Relaxed structures from a DFT study of the etch step (*N)2(*NH)Si(OCH3) + HF(g) + H2O(g) → (*N)2SiF(OCH3)···*NH2 + H2O(g) (HF adding across the Si-N back bond (to *NH), with H2O as the proton's relay) on β-Si3N4(0001) with 6.0 NH2 and 6.0 NH per nm²

They can include metastable forms, forms that only their symmetry keeps from distorting, and reference structures, such as a clean host or a free molecule. Many lattices were held, and may come from another functional. Learned potentials proposed many of the starting structures, and made any amorphous part.

A slab (1 C, 1 F, 49 H, 68 N, 2 O and 45 Si atoms), relaxed in r2SCAN+rVV10 with the first 60 atoms held:
166
Lattice="13.1581 0 0 -6.5791 11.3953 0 0 0 25" pbc="T T F"
H 10.907 0.976 6
H 6.859 1.361 6
H 1.971 1.461 6
H 4.328 4.775 6
H 0.28 5.159 6
H 8.55 5.26 6
H -2.251 8.573 6
H 6.859 8.958 6
H 1.971 9.058 6
H 4.546 1.866 6.36
H -0.657 2.727 6.36
H 9.269 3.005 6.359
H -2.033 5.664 6.36
H 5.922 6.525 6.36
H 2.689 6.803 6.359
H 4.546 9.463 6.36
H -0.657 10.323 6.36
H -3.89 10.602 6.359
N 8.772 0 7.197
Si 10.487 0.212 7.197
Si 7.731 1.379 7.197
Si 1.52 2.207 7.197
N -0.203 2.392 7.197
N 4.609 2.426 7.197
N 8.752 2.779 7.197
N 2.193 3.798 7.197
Si 3.908 4.011 7.197
Si 1.152 5.177 7.197
Si 8.099 6.006 7.197
N -1.97 6.225 7.197
N 6.376 6.191 7.197
N 2.173 6.577 7.197
N -4.386 7.597 7.197
Si -2.672 7.809 7.197
Si 7.731 8.975 7.197
Si 1.52 9.804 7.197
N -0.203 9.989 7.197
N 4.609 10.023 7.197
N -4.406 10.375 7.197
N 4.386 0 8.649
N 10.985 1.02 8.649
N 1.97 1.372 8.649
N 6.783 1.406 8.649
Si 5.059 1.591 8.649
Si -1.152 2.42 8.649
Si 9.251 3.586 8.649
N -2.193 3.799 8.649
N 4.406 4.818 8.649
N 0.203 5.205 8.649
N 8.549 5.171 8.649
Si -1.52 5.389 8.649
Si 5.427 6.218 8.649
Si 2.672 7.384 8.649
N 4.386 7.597 8.649
N -2.173 8.617 8.649
N 1.97 8.969 8.649
N 6.782 9.003 8.649
Si 5.059 9.188 8.649
Si -1.152 10.017 8.649
Si -3.908 11.183 8.649
N 8.77 -0.001 10.13
Si 10.491 0.199 10.102
Si 7.736 1.389 10.102
Si 1.511 2.212 10.097
N -0.217 2.39 10.101
N 4.616 2.413 10.095
N 8.761 2.79 10.094
N 2.192 3.804 10.118
Si 3.915 4 10.102
Si 1.16 5.19 10.097
Si 8.087 6.005 10.102
N -1.966 6.208 10.094
N 6.362 6.186 10.095
N 2.18 6.593 10.093
N -4.385 7.596 10.13
Si -2.665 7.797 10.102
Si 7.739 8.986 10.1
Si 1.504 9.804 10.101
N -0.22 9.988 10.095
N 4.619 10.012 10.095
N -4.401 10.39 10.093
N 1.968 1.389 11.546
Si 2.68 7.406 11.548
N 10.983 1 11.558
N 6.79 1.417 11.553
Si 5.069 1.585 11.557
Si -1.157 2.393 11.564
Si 9.247 3.595 11.556
N 4.412 4.798 11.556
N 0.208 5.222 11.554
N 8.54 5.172 11.553
Si -1.513 5.381 11.554
Si 5.42 6.2 11.558
N 4.396 7.598 11.642
N -2.163 8.593 11.557
N 1.955 8.973 11.553
N 6.796 9.006 11.551
Si 5.081 9.186 11.555
Si -1.166 10.005 11.557
Si -3.919 11.2 11.557
N -2.187 3.787 11.662
N -2.197 11.393 11.65
N 4.559 2.455 12.938
N 8.744 2.724 12.936
N -2.027 6.241 12.942
N 6.42 6.194 12.944
N 2.204 6.526 12.927
N -0.158 10.012 12.938
N 4.569 10.052 12.94
N -4.423 10.317 12.923
Si 10.472 0.224 13.023
Si 7.717 1.36 13.016
Si 1.552 2.212 13.011
N -0.147 2.359 12.955
Si 3.894 4.028 13.025
Si 1.168 5.174 12.987
Si 8.115 5.999 13.017
Si -2.687 7.826 13.019
Si 7.721 8.951 13.017
Si 1.537 9.804 13.016
N 2.184 3.805 13.127
N 8.771 7.588 13.179
N 2.187 11.394 13.175
H 9.502 2.673 13.619
H -2.498 5.612 13.597
H 2.978 6.445 13.592
H 6.084 6.873 13.63
H 4.145 9.417 13.619
H -0.498 10.692 13.62
H 4.213 1.83 13.663
H -0.568 2.863 13.729
H -3.725 10.359 13.661
O 2.137 1.45 14.341
H -0.542 5.984 14.313
N 10.865 1.126 14.446
N 6.72 1.291 14.426
N 4.274 4.915 14.449
N 8.694 5.165 14.422
N -2.236 8.715 14.429
N 6.711 8.842 14.415
N 2.111 8.974 14.416
N 0.203 5.299 14.455
H 1.847 8.006 14.531
H 6.081 2.056 14.594
H 8.358 4.219 14.55
H -1.257 8.933 14.553
H 6.029 9.575 14.554
H 11.824 1.308 14.705
H 5.24 5.124 14.653
H 0.55 0.203 14.853
H 0.824 5.636 15.191
C 1.463 0.632 15.275
H 10.327 0.847 15.256
H 7.205 1.025 15.273
H -0.234 4.042 15.339
H 3.759 4.614 15.271
H 8.607 5.701 15.276
H -2.659 8.389 15.288
H 7.212 8.646 15.272
H 2.047 9.489 15.284
H -4.46 11.199 15.562
O -0.245 3.247 15.998
H 1.217 1.217 16.165
H 1.178 3.65 16.517
H -0.976 3.408 16.603
F 2.037 4.053 16.714

A slab (1 C, 1 F, 49 H, 68 N, 2 O and 45 Si atoms), relaxed in r2SCAN+rVV10 with the first 60 atoms held:
166
Lattice="13.1581 0 0 -6.5791 11.3953 0 0 0 25" pbc="T T F"
H 10.907 0.976 6
H 6.859 1.361 6
H 1.971 1.461 6
H 4.328 4.775 6
H 0.28 5.159 6
H 8.55 5.26 6
H -2.251 8.573 6
H 6.859 8.958 6
H 1.971 9.058 6
H 4.546 1.866 6.36
H -0.657 2.727 6.36
H 9.269 3.005 6.359
H -2.033 5.664 6.36
H 5.922 6.525 6.36
H 2.689 6.803 6.359
H 4.546 9.463 6.36
H -0.657 10.323 6.36
H -3.89 10.602 6.359
N 8.772 0 7.197
Si 10.487 0.212 7.197
Si 7.731 1.379 7.197
Si 1.52 2.207 7.197
N -0.203 2.392 7.197
N 4.609 2.426 7.197
N 8.752 2.779 7.197
N 2.193 3.798 7.197
Si 3.908 4.011 7.197
Si 1.152 5.177 7.197
Si 8.099 6.006 7.197
N -1.97 6.225 7.197
N 6.376 6.191 7.197
N 2.173 6.577 7.197
N -4.386 7.597 7.197
Si -2.672 7.809 7.197
Si 7.731 8.975 7.197
Si 1.52 9.804 7.197
N -0.203 9.989 7.197
N 4.609 10.023 7.197
N -4.406 10.375 7.197
N 4.386 0 8.649
N 10.985 1.02 8.649
N 1.97 1.372 8.649
N 6.783 1.406 8.649
Si 5.059 1.591 8.649
Si -1.152 2.42 8.649
Si 9.251 3.586 8.649
N -2.193 3.799 8.649
N 4.406 4.818 8.649
N 0.203 5.205 8.649
N 8.549 5.171 8.649
Si -1.52 5.389 8.649
Si 5.427 6.218 8.649
Si 2.672 7.384 8.649
N 4.386 7.597 8.649
N -2.173 8.617 8.649
N 1.97 8.969 8.649
N 6.782 9.003 8.649
Si 5.059 9.188 8.649
Si -1.152 10.017 8.649
Si -3.908 11.183 8.649
N 8.772 0.001 10.13
Si 10.494 0.199 10.103
Si 7.737 1.389 10.102
Si 1.509 2.211 10.095
N -0.218 2.391 10.1
N 4.615 2.414 10.095
N 8.764 2.789 10.094
N 2.194 3.802 10.121
Si 3.915 3.999 10.1
Si 1.161 5.19 10.096
Si 8.088 6.007 10.099
N -1.964 6.21 10.094
N 6.362 6.187 10.093
N 2.18 6.592 10.095
N -4.386 7.596 10.126
Si -2.666 7.799 10.104
Si 7.737 8.986 10.102
Si 1.504 9.806 10.101
N -0.22 9.991 10.095
N 4.62 10.01 10.096
N -4.404 10.391 10.095
N 1.964 1.386 11.546
N 0.212 5.212 11.549
N 8.542 5.17 11.548
N 10.991 0.999 11.559
N 6.788 1.419 11.553
Si 5.068 1.583 11.555
Si -1.157 2.397 11.566
Si 9.25 3.594 11.556
N 4.413 4.802 11.553
Si -1.507 5.385 11.553
Si 5.419 6.208 11.554
Si 2.671 7.407 11.552
N 4.388 7.598 11.647
N -2.171 8.602 11.554
N 1.953 8.976 11.554
N 6.796 9.004 11.554
Si 5.08 9.186 11.559
Si -1.168 10.006 11.556
Si -3.921 11.194 11.563
N 4.379 -0.001 11.651
N -2.185 3.792 11.669
N 4.55 2.453 12.936
N 8.741 2.725 12.933
N 6.423 6.207 12.936
N -2 6.266 12.929
N 2.173 6.535 12.935
N -0.16 10.015 12.934
N 4.57 10.054 12.943
N -4.429 10.319 12.933
Si 10.47 0.226 13.024
Si 7.715 1.36 13.016
Si 1.554 2.221 12.998
N -0.144 2.387 12.96
Si 3.897 4.031 13.015
Si 1.153 5.17 12.994
Si 8.119 6.004 13.003
Si -2.677 7.84 13.029
Si 7.724 8.945 13.021
Si 1.533 9.806 13.019
N 2.191 3.811 13.141
N 8.765 0 13.174
N 8.779 7.583 13.169
H 9.492 2.674 13.623
H -2.356 5.647 13.65
H 2.934 6.477 13.615
H 6.106 6.91 13.609
H 4.146 9.419 13.623
H -0.511 10.673 13.63
H 4.215 1.824 13.661
H -0.507 3.035 13.656
H -3.744 10.368 13.685
O 2.104 1.447 14.343
N 10.873 1.143 14.425
N 6.721 1.3 14.427
N 4.317 4.93 14.426
N 8.61 5.132 14.439
N -2.242 8.709 14.447
N 6.718 8.82 14.42
N 2.104 8.982 14.424
H 8.116 4.251 14.545
N 0.177 5.172 14.452
H 11.837 1.345 14.637
H 6.081 2.065 14.59
H 5.289 5.18 14.552
H -0.317 6.056 14.562
H 1.805 8.028 14.569
H -1.26 8.928 14.553
H 6.027 9.54 14.574
H 0.548 0.12 14.734
H 10.19 4.471 15.165
C 1.288 0.734 15.254
H 10.348 0.928 15.261
H 7.204 1.04 15.277
H -1.391 4.489 15.264
H 3.908 4.583 15.284
H 0.784 5.035 15.257
H 8.478 5.71 15.267
H -2.595 8.267 15.292
H 7.22 8.602 15.272
H 2.055 9.519 15.28
H 1.926 0.072 15.846
O -2.213 4.426 15.804
H 0.777 1.426 15.937
H -2.527 5.772 16.406
F -2.86 6.654 16.686

A slab (1 C, 1 F, 47 H, 68 N, 1 O and 45 Si atoms), relaxed in r2SCAN+rVV10 with the first 60 atoms held:
163
Lattice="13.1581 0 0 -6.5791 11.3953 0 0 0 25" pbc="T T F"
H 10.907 0.976 6
H 6.859 1.361 6
H 1.971 1.461 6
H 4.328 4.775 6
H 0.28 5.159 6
H 8.55 5.26 6
H -2.251 8.573 6
H 6.859 8.958 6
H 1.971 9.058 6
H 4.546 1.866 6.36
H -0.657 2.727 6.36
H 9.269 3.005 6.359
H -2.033 5.664 6.36
H 5.922 6.525 6.36
H 2.689 6.803 6.359
H 4.546 9.463 6.36
H -0.657 10.323 6.36
H -3.89 10.602 6.359
N 8.772 0 7.197
Si 10.487 0.212 7.197
Si 7.731 1.379 7.197
Si 1.52 2.207 7.197
N -0.203 2.392 7.197
N 4.609 2.426 7.197
N 8.752 2.779 7.197
N 2.193 3.798 7.197
Si 3.908 4.011 7.197
Si 1.152 5.177 7.197
Si 8.099 6.006 7.197
N -1.97 6.225 7.197
N 6.376 6.191 7.197
N 2.173 6.577 7.197
N -4.386 7.597 7.197
Si -2.672 7.809 7.197
Si 7.731 8.975 7.197
Si 1.52 9.804 7.197
N -0.203 9.989 7.197
N 4.609 10.023 7.197
N -4.406 10.375 7.197
N 4.386 0 8.649
N 10.985 1.02 8.649
N 1.97 1.372 8.649
N 6.783 1.406 8.649
Si 5.059 1.591 8.649
Si -1.152 2.42 8.649
Si 9.251 3.586 8.649
N -2.193 3.799 8.649
N 4.406 4.818 8.649
N 0.203 5.205 8.649
N 8.549 5.171 8.649
Si -1.52 5.389 8.649
Si 5.427 6.218 8.649
Si 2.672 7.384 8.649
N 4.386 7.597 8.649
N -2.173 8.617 8.649
N 1.97 8.969 8.649
N 6.782 9.003 8.649
Si 5.059 9.188 8.649
Si -1.152 10.017 8.649
Si -3.908 11.183 8.649
Si 10.49 0.189 10.092
Si 7.741 1.374 10.093
N -0.215 2.393 10.087
N 4.625 2.42 10.088
N 8.767 2.778 10.093
N 2.196 3.787 10.12
Si 3.909 3.999 10.095
Si 1.166 5.172 10.094
Si 8.086 6.014 10.098
N -1.956 6.216 10.094
N 6.363 6.193 10.091
N 2.172 6.588 10.092
N -4.384 7.602 10.131
Si -2.664 7.803 10.103
Si 7.742 9 10.103
Si 1.496 9.797 10.101
N -0.225 9.99 10.098
N 4.621 10.008 10.097
N -4.407 10.409 10.107
N 2.197 11.384 10.122
Si 1.521 2.188 10.154
N 6.806 1.386 11.54
Si 5.089 1.601 11.548
Si -1.196 2.411 11.487
Si 9.242 3.601 11.541
N 4.388 4.83 11.53
N 8.534 5.171 11.549
Si -1.491 5.391 11.547
Si 5.409 6.21 11.544
N 6.783 8.98 11.548
N 10.987 0.994 11.557
N 1.91 1.395 11.647
N -2.195 3.804 11.63
N 0.223 5.173 11.551
Si 2.656 7.391 11.555
N -2.17 8.599 11.558
N 1.941 8.965 11.555
Si 5.073 9.172 11.553
Si -1.184 10.02 11.558
Si -3.94 11.23 11.595
N 4.376 0.02 11.653
N 4.374 7.596 11.65
N 4.7 2.53 12.921
N 8.756 2.708 12.915
N 6.411 6.19 12.93
N -2.008 6.252 12.927
N 2.155 6.524 12.943
N -0.178 10.007 12.943
N 4.559 10.034 12.946
N -4.429 10.252 12.906
Si 10.445 0.193 13.002
Si 7.714 1.356 13.011
N -0.216 2.403 12.953
Si 3.916 4.04 12.995
Si 1.171 5.134 13.01
Si 8.101 5.985 13.012
Si -2.688 7.822 13.018
Si 7.712 8.911 13.008
Si 1.513 9.792 13.013
N 2.218 3.778 13.155
N 8.773 7.556 13.189
N 2.173 11.383 13.152
Si 1.61 2.162 13.317
H -0.411 3.285 13.466
H -0.723 1.739 13.596
H 4.238 1.884 13.569
H -2.358 5.611 13.635
H 2.92 6.47 13.619
H 6.074 6.86 13.624
H 4.1 9.393 13.597
H -0.52 10.677 13.633
H -3.766 10.323 13.67
H 9.167 3.082 13.76
O 2.76 1.142 14.024
N 11.109 0.959 14.418
N 6.76 1.31 14.444
N 0.129 5 14.374
N 4.295 4.961 14.414
N 8.598 5.124 14.448
N -2.243 8.693 14.44
N 6.706 8.816 14.415
N 2.098 8.98 14.421
H 6.021 9.549 14.532
H 6.074 2.035 14.6
H 5.264 5.159 14.615
H -0.492 5.757 14.614
H 1.801 8.025 14.572
H -1.26 8.883 14.584
H 7.988 4.362 14.725
H 10.603 1.691 14.897
F 0.961 2.316 14.926
H 11.552 0.35 15.092
H 0.493 4.493 15.17
H 3.792 4.66 15.239
H 8.706 5.754 15.235
H 7.227 1.014 15.289
H -2.694 8.385 15.291
H 7.211 8.644 15.274
H 2.063 9.524 15.272
H 3.73 0.056 15.433
C 2.835 0.685 15.356
H 1.959 0.083 15.623
H 2.907 1.512 16.07

A slab (1 C, 1 F, 47 H, 68 N, 1 O and 45 Si atoms), relaxed in r2SCAN+rVV10 with the first 60 atoms held:
163
Lattice="13.1581 0 0 -6.5791 11.3953 0 0 0 25" pbc="T T F"
H 10.907 0.976 6
H 6.859 1.361 6
H 1.971 1.461 6
H 4.328 4.775 6
H 0.28 5.159 6
H 8.55 5.26 6
H -2.251 8.573 6
H 6.859 8.958 6
H 1.971 9.058 6
H 4.546 1.866 6.36
H -0.657 2.727 6.36
H 9.269 3.005 6.359
H -2.033 5.664 6.36
H 5.922 6.525 6.36
H 2.689 6.803 6.359
H 4.546 9.463 6.36
H -0.657 10.323 6.36
H -3.89 10.602 6.359
N 8.772 0 7.197
Si 10.487 0.212 7.197
Si 7.731 1.379 7.197
Si 1.52 2.207 7.197
N -0.203 2.392 7.197
N 4.609 2.426 7.197
N 8.752 2.779 7.197
N 2.193 3.798 7.197
Si 3.908 4.011 7.197
Si 1.152 5.177 7.197
Si 8.099 6.006 7.197
N -1.97 6.225 7.197
N 6.376 6.191 7.197
N 2.173 6.577 7.197
N -4.386 7.597 7.197
Si -2.672 7.809 7.197
Si 7.731 8.975 7.197
Si 1.52 9.804 7.197
N -0.203 9.989 7.197
N 4.609 10.023 7.197
N -4.406 10.375 7.197
N 4.386 0 8.649
N 10.985 1.02 8.649
N 1.97 1.372 8.649
N 6.783 1.406 8.649
Si 5.059 1.591 8.649
Si -1.152 2.42 8.649
Si 9.251 3.586 8.649
N -2.193 3.799 8.649
N 4.406 4.818 8.649
N 0.203 5.205 8.649
N 8.549 5.171 8.649
Si -1.52 5.389 8.649
Si 5.427 6.218 8.649
Si 2.672 7.384 8.649
N 4.386 7.597 8.649
N -2.173 8.617 8.649
N 1.97 8.969 8.649
N 6.782 9.003 8.649
Si 5.059 9.188 8.649
Si -1.152 10.017 8.649
Si -3.908 11.183 8.649
Si 10.505 0.194 10.107
Si 7.74 1.38 10.098
Si 1.518 2.193 10.14
N -0.22 2.405 10.108
N 4.619 2.414 10.09
N 8.755 2.786 10.09
N 2.19 3.788 10.113
Si 3.907 3.996 10.098
Si 1.159 5.178 10.094
Si 8.073 6.01 10.101
N -1.971 6.219 10.08
N 6.349 6.18 10.102
N 2.175 6.586 10.089
N 8.769 7.596 10.133
Si -2.67 7.803 10.098
Si 7.741 8.991 10.103
Si 1.509 9.799 10.104
N -0.213 9.989 10.091
N 4.629 10.008 10.1
N -4.39 10.383 10.085
N 2.206 11.392 10.14
Si 5.081 1.587 11.548
Si -1.22 2.45 11.507
Si 9.213 3.613 11.542
N 0.197 5.203 11.538
Si -1.516 5.406 11.534
Si -1.163 10.001 11.55
N 4.396 0.002 11.625
N 11.014 1 11.581
N 1.911 1.344 11.603
N 6.804 1.413 11.552
N 10.925 3.827 11.602
N 4.375 4.788 11.561
N 8.5 5.175 11.558
Si 5.397 6.178 11.566
Si 2.671 7.388 11.551
N 4.388 7.586 11.641
N -2.148 8.582 11.553
N 1.951 8.963 11.557
N 6.808 9.018 11.563
Si 5.089 9.166 11.556
Si -3.905 11.187 11.553
N 4.585 2.45 12.926
N 8.755 2.716 12.923
N -2.03 6.24 12.926
N 2.184 6.491 12.921
N -0.158 10.017 12.934
N 4.553 10.019 12.933
N -4.285 10.227 12.892
Si 10.474 0.184 13.026
Si 7.721 1.356 13.016
N -0.306 2.625 13.035
Si 3.798 3.966 12.998
Si 1.165 5.126 12.982
Si 8.09 5.997 13.028
N 6.396 6.199 12.956
Si -2.689 7.816 13.014
Si 7.75 8.96 13.021
Si 1.534 9.795 13.018
N 2.095 3.696 13.093
Si 1.439 1.98 13.199
N 8.769 7.57 13.195
N 2.191 11.391 13.184
H -0.419 3.583 13.408
H 4.171 1.827 13.615
H -2.441 5.601 13.606
H 2.939 6.424 13.607
H 6.059 6.886 13.632
H 4.138 9.382 13.614
H -3.557 10.213 13.601
H -0.503 10.689 13.62
F 0.53 0.59 13.677
H -0.902 2.087 13.695
H 9.429 2.836 13.671
N 6.73 1.305 14.427
N 4.212 4.88 14.415
N 0.136 5.101 14.38
N 8.644 5.143 14.435
N -2.213 8.687 14.432
N 6.739 8.905 14.421
N 2.095 8.956 14.416
N 11.025 0.992 14.47
H 5.195 5.087 14.541
H -0.489 5.88 14.532
H 1.81 7.993 14.535
H -1.225 8.871 14.547
H 6.108 9.688 14.535
O 2.42 1.754 14.561
H 6.047 2.04 14.555
H 8.205 4.249 14.614
H 11.881 0.614 14.863
H 10.333 1.125 15.193
H 0.588 4.791 15.23
H 3.504 0.169 15.326
H 7.186 1.043 15.289
H 3.811 4.491 15.26
H 8.612 5.718 15.269
H -2.631 8.351 15.29
H 7.247 8.727 15.279
H 2.054 9.472 15.284
H -4.835 11.326 15.327
C 2.535 0.67 15.461
H 2.499 1.066 16.483

A slab (1 C, 1 F, 47 H, 68 N, 1 O and 45 Si atoms), relaxed in r2SCAN+rVV10 with the first 60 atoms held:
163
Lattice="13.1581 0 0 -6.5791 11.3953 0 0 0 25" pbc="T T F"
H 10.907 0.976 6
H 6.859 1.361 6
H 1.971 1.461 6
H 4.328 4.775 6
H 0.28 5.159 6
H 8.55 5.26 6
H -2.251 8.573 6
H 6.859 8.958 6
H 1.971 9.058 6
H 4.546 1.866 6.36
H -0.657 2.727 6.36
H 9.269 3.005 6.359
H -2.033 5.664 6.36
H 5.922 6.525 6.36
H 2.689 6.803 6.359
H 4.546 9.463 6.36
H -0.657 10.323 6.36
H -3.89 10.602 6.359
N 8.772 0 7.197
Si 10.487 0.212 7.197
Si 7.731 1.379 7.197
Si 1.52 2.207 7.197
N -0.203 2.392 7.197
N 4.609 2.426 7.197
N 8.752 2.779 7.197
N 2.193 3.798 7.197
Si 3.908 4.011 7.197
Si 1.152 5.177 7.197
Si 8.099 6.006 7.197
N -1.97 6.225 7.197
N 6.376 6.191 7.197
N 2.173 6.577 7.197
N -4.386 7.597 7.197
Si -2.672 7.809 7.197
Si 7.731 8.975 7.197
Si 1.52 9.804 7.197
N -0.203 9.989 7.197
N 4.609 10.023 7.197
N -4.406 10.375 7.197
N 4.386 0 8.649
N 10.985 1.02 8.649
N 1.97 1.372 8.649
N 6.783 1.406 8.649
Si 5.059 1.591 8.649
Si -1.152 2.42 8.649
Si 9.251 3.586 8.649
N -2.193 3.799 8.649
N 4.406 4.818 8.649
N 0.203 5.205 8.649
N 8.549 5.171 8.649
Si -1.52 5.389 8.649
Si 5.427 6.218 8.649
Si 2.672 7.384 8.649
N 4.386 7.597 8.649
N -2.173 8.617 8.649
N 1.97 8.969 8.649
N 6.782 9.003 8.649
Si 5.059 9.188 8.649
Si -1.152 10.017 8.649
Si -3.908 11.183 8.649
Si 10.505 0.194 10.107
Si 7.74 1.38 10.098
Si 1.518 2.193 10.14
N -0.22 2.405 10.108
N 4.619 2.414 10.09
N 8.755 2.786 10.09
N 2.19 3.788 10.114
Si 3.907 3.996 10.098
Si 1.159 5.178 10.094
Si 8.073 6.01 10.101
N -1.972 6.218 10.08
N 6.349 6.18 10.102
N 2.176 6.586 10.09
N 8.768 7.596 10.132
Si -2.67 7.802 10.098
Si 7.741 8.991 10.103
Si 1.509 9.799 10.104
N -0.213 9.989 10.091
N 4.629 10.009 10.1
N -4.391 10.383 10.085
N 2.206 11.392 10.14
Si 5.081 1.587 11.547
Si -1.22 2.45 11.507
Si 9.212 3.613 11.541
N 0.197 5.203 11.538
Si -1.516 5.406 11.534
Si -1.163 10.002 11.549
N 4.395 0.002 11.626
N 11.013 1.001 11.581
N 1.911 1.343 11.605
N 6.804 1.412 11.551
N 10.925 3.826 11.602
N 4.375 4.789 11.561
N 8.501 5.175 11.558
Si 5.397 6.178 11.566
Si 2.672 7.388 11.551
N 4.388 7.587 11.641
N -2.148 8.582 11.552
N 1.952 8.963 11.557
N 6.808 9.019 11.563
Si 5.089 9.167 11.557
Si -3.906 11.187 11.554
N 4.587 2.451 12.925
N 8.753 2.716 12.923
N -2.03 6.24 12.926
N 2.185 6.491 12.921
N -0.157 10.016 12.933
N 4.555 10.021 12.934
N -4.287 10.227 12.893
Si 10.474 0.186 13.026
Si 7.72 1.355 13.016
N -0.305 2.625 13.034
Si 3.799 3.967 12.997
Si 1.166 5.126 12.982
Si 8.09 5.997 13.028
N 6.395 6.197 12.957
Si -2.689 7.816 13.013
Si 7.75 8.959 13.022
Si 1.534 9.794 13.018
N 2.096 3.697 13.093
Si 1.442 1.982 13.201
N 8.768 7.569 13.195
N 2.191 11.391 13.183
H -0.418 3.582 13.408
H 4.172 1.828 13.614
H -2.442 5.601 13.606
H 2.94 6.425 13.607
H 6.058 6.885 13.633
H 4.141 9.384 13.616
H -3.56 10.215 13.604
H -0.503 10.688 13.619
F 0.536 0.594 13.688
H -0.9 2.087 13.694
H 9.425 2.839 13.673
N 6.727 1.304 14.425
N 4.213 4.878 14.416
N 0.135 5.103 14.378
N 8.645 5.142 14.435
N -2.213 8.688 14.43
N 6.739 8.903 14.422
N 2.095 8.955 14.416
N 11.026 0.994 14.469
H 5.196 5.084 14.543
H -0.491 5.882 14.524
H 1.81 7.993 14.537
H -1.225 8.873 14.545
H 6.112 9.688 14.538
O 2.431 1.757 14.56
H 6.045 2.04 14.552
H 8.201 4.251 14.617
H 11.88 0.617 14.863
H 10.335 1.139 15.192
H 0.589 4.804 15.232
H 3.507 0.16 15.312
H 7.183 1.044 15.289
H 3.812 4.484 15.26
H 8.62 5.719 15.268
H -2.63 8.352 15.288
H 7.247 8.72 15.278
H 2.057 9.473 15.283
H -4.835 11.349 15.361
C 2.551 0.681 15.468
H 2.55 1.089 16.485

A slab (1 C, 1 F, 47 H, 68 N, 1 O and 45 Si atoms), relaxed in r2SCAN+rVV10 with the first 60 atoms held:
163
Lattice="13.1581 0 0 -6.5791 11.3953 0 0 0 25" pbc="T T F"
H 10.907 0.976 6
H 6.859 1.361 6
H 1.971 1.461 6
H 4.328 4.775 6
H 0.28 5.159 6
H 8.55 5.26 6
H -2.251 8.573 6
H 6.859 8.958 6
H 1.971 9.058 6
H 4.546 1.866 6.36
H -0.657 2.727 6.36
H 9.268 3.005 6.359
H -2.033 5.664 6.36
H 5.922 6.525 6.36
H 2.69 6.803 6.359
H 4.546 9.463 6.36
H -0.657 10.323 6.36
H -3.89 10.602 6.359
N 8.772 0 7.197
Si 10.487 0.212 7.197
Si 7.731 1.378 7.197
Si 1.52 2.207 7.197
N -0.203 2.392 7.197
N 4.609 2.426 7.197
N 8.752 2.779 7.197
N 2.193 3.798 7.197
Si 3.908 4.011 7.197
Si 1.152 5.177 7.197
Si 8.099 6.006 7.197
N -1.97 6.225 7.197
N 6.376 6.19 7.197
N 2.173 6.577 7.197
N -4.386 7.597 7.197
Si -2.672 7.809 7.197
Si 7.731 8.975 7.197
Si 1.52 9.804 7.197
N -0.203 9.989 7.197
N 4.609 10.023 7.197
N -4.406 10.375 7.197
N 4.386 0 8.649
N 10.985 1.02 8.649
N 1.97 1.372 8.649
N 6.782 1.406 8.649
Si 5.059 1.591 8.649
Si -1.152 2.42 8.649
Si 9.251 3.586 8.649
N -2.193 3.798 8.649
N 4.406 4.818 8.649
N 0.203 5.205 8.649
N 8.549 5.171 8.649
Si -1.52 5.39 8.649
Si 5.427 6.218 8.649
Si 2.672 7.384 8.649
N 4.386 7.597 8.649
N -2.173 8.617 8.649
N 1.97 8.969 8.649
N 6.782 9.003 8.649
Si 5.059 9.188 8.649
Si -1.152 10.017 8.649
Si -3.908 11.183 8.649
Si 10.49 0.189 10.092
Si 7.741 1.375 10.093
N -0.215 2.393 10.088
N 4.625 2.42 10.088
N 8.767 2.778 10.093
N 2.195 3.787 10.121
Si 3.909 3.999 10.095
Si 1.166 5.172 10.095
Si 8.085 6.014 10.098
N -1.956 6.216 10.094
N 6.362 6.193 10.091
N 2.172 6.587 10.092
N -4.384 7.602 10.131
Si -2.664 7.803 10.103
Si 7.742 9 10.103
Si 1.496 9.797 10.101
N -0.225 9.99 10.099
N 4.621 10.008 10.097
N -4.408 10.409 10.108
N 2.197 11.384 10.122
Si 1.521 2.188 10.155
N 6.807 1.386 11.541
Si 5.089 1.601 11.548
Si -1.196 2.41 11.487
Si 9.242 3.602 11.541
N 4.388 4.83 11.53
N 8.533 5.171 11.549
Si -1.492 5.391 11.548
Si 5.409 6.21 11.545
N 6.783 8.98 11.548
N 10.988 0.993 11.558
N 1.91 1.395 11.648
N -2.196 3.804 11.63
N 0.222 5.173 11.551
Si 2.656 7.391 11.555
N -2.17 8.599 11.558
N 1.941 8.965 11.555
Si 5.073 9.172 11.554
Si -1.185 10.02 11.558
Si -3.94 11.23 11.597
N 4.376 0.02 11.653
N 4.374 7.596 11.65
N 4.7 2.531 12.92
N 8.756 2.708 12.915
N 6.411 6.19 12.93
N -2.009 6.251 12.927
N 2.156 6.524 12.943
N -0.178 10.008 12.943
N 4.559 10.033 12.946
N -4.429 10.253 12.908
Si 10.446 0.192 13.003
Si 7.714 1.356 13.011
N -0.217 2.405 12.954
Si 3.916 4.04 12.995
Si 1.171 5.134 13.011
Si 8.101 5.984 13.012
Si -2.688 7.822 13.018
Si 7.712 8.911 13.009
Si 1.512 9.792 13.014
N 2.218 3.778 13.158
N 8.772 7.556 13.189
N 2.173 11.383 13.153
Si 1.61 2.162 13.318
H -0.41 3.289 13.465
H -0.725 1.744 13.598
H 4.236 1.884 13.567
H -2.365 5.61 13.632
H 2.922 6.468 13.618
H 6.074 6.86 13.624
H 4.1 9.392 13.597
H -0.52 10.678 13.632
H -3.77 10.328 13.674
H 9.186 3.066 13.757
O 2.762 1.144 14.024
N 11.109 0.957 14.419
N 6.759 1.31 14.444
N 0.127 5.003 14.374
N 4.296 4.961 14.414
N 8.601 5.124 14.447
N -2.24 8.691 14.441
N 6.706 8.816 14.416
N 2.094 8.978 14.422
H 6.019 9.547 14.533
H 6.072 2.034 14.599
H 5.266 5.156 14.615
H -0.498 5.758 14.608
H 1.799 8.023 14.569
H -1.257 8.88 14.583
H 8.002 4.351 14.714
H 10.596 1.677 14.909
F 0.959 2.312 14.927
H 11.569 0.351 15.084
H 0.49 4.499 15.172
H 3.793 4.659 15.239
H 8.693 5.751 15.238
H 7.226 1.016 15.29
H -2.689 8.379 15.292
H 7.212 8.646 15.275
H 2.054 9.521 15.274
H 3.756 0.084 15.437
C 2.861 0.714 15.364
H 1.988 0.121 15.659
H 2.949 1.555 16.06
